Relaxed crystal structures

Ba2LuUO6 (Fm-3m), relaxed in r2SCAN:
{"group": "Fm-3m", "cell": {"a": 8.667}, "sites": [["Ba", "8c", 0.25, 0.25, 0.25], ["Lu", "4a", 0, 0, 0], ["U", "4b", 0.5, 0.5, 0.5], ["O", "24e", 0.2527, 0, 0]]}

Ba2UZrO6 (Fm-3m), relaxed in r2SCAN:
{"group": "Fm-3m", "cell": {"a": 8.658}, "sites": [["Ba", "8c", 0.25, 0.25, 0.25], ["Zr", "4a", 0, 0, 0], ["U", "4b", 0.5, 0.5, 0.5], ["O", "24e", 0.2425, 0, 0]]}

Ra2ScUO6 (Fm-3m), relaxed in r2SCAN:
{"group": "Fm-3m", "cell": {"a": 8.592}, "sites": [["Ra", "8c", 0.25, 0.25, 0.25], ["Sc", "4a", 0, 0, 0], ["U", "4b", 0.5, 0.5, 0.5], ["O", "24e", 0.2486, 0, 0]]}

Sr2ScUO6 (Fm-3m), relaxed in r2SCAN:
{"group": "Fm-3m", "cell": {"a": 8.39}, "sites": [["Sr", "8c", 0.25, 0.25, 0.25], ["Sc", "4a", 0, 0, 0], ["U", "4b", 0.5, 0.5, 0.5], ["O", "24e", 0.247, 0, 0]]}

Ba2UHfO6 (Fm-3m), relaxed in r2SCAN:
{"group": "Fm-3m", "cell": {"a": 8.632}, "sites": [["Ba", "8c", 0.25, 0.25, 0.25], ["Hf", "4a", 0, 0, 0], ["U", "4b", 0.5, 0.5, 0.5], ["O", "24e", 0.2414, 0, 0]]}

Ba2AlUO6 (Fm-3m), relaxed in r2SCAN:
{"group": "Fm-3m", "cell": {"a": 8.231}, "sites": [["Ba", "8c", 0.25, 0.25, 0.25], ["Al", "4a", 0, 0, 0], ["U", "4b", 0.5, 0.5, 0.5], ["O", "24e", 0.2379, 0, 0]]}

Ba2UTiO6 (Fm-3m), relaxed in r2SCAN:
{"group": "Fm-3m", "cell": {"a": 8.401}, "sites": [["Ba", "8c", 0.25, 0.25, 0.25], ["Ti", "4a", 0, 0, 0], ["U", "4b", 0.5, 0.5, 0.5], ["O", "24e", 0.2422, 0, 0]]}

Eu2AlUO6 (Fm-3m), relaxed in r2SCAN:
{"group": "Fm-3m", "cell": {"a": 8.068}, "sites": [["Eu", "8c", 0.25, 0.25, 0.25], ["Al", "4a", 0, 0, 0], ["U", "4b", 0.5, 0.5, 0.5], ["O", "24e", 0.2358, 0, 0]]}
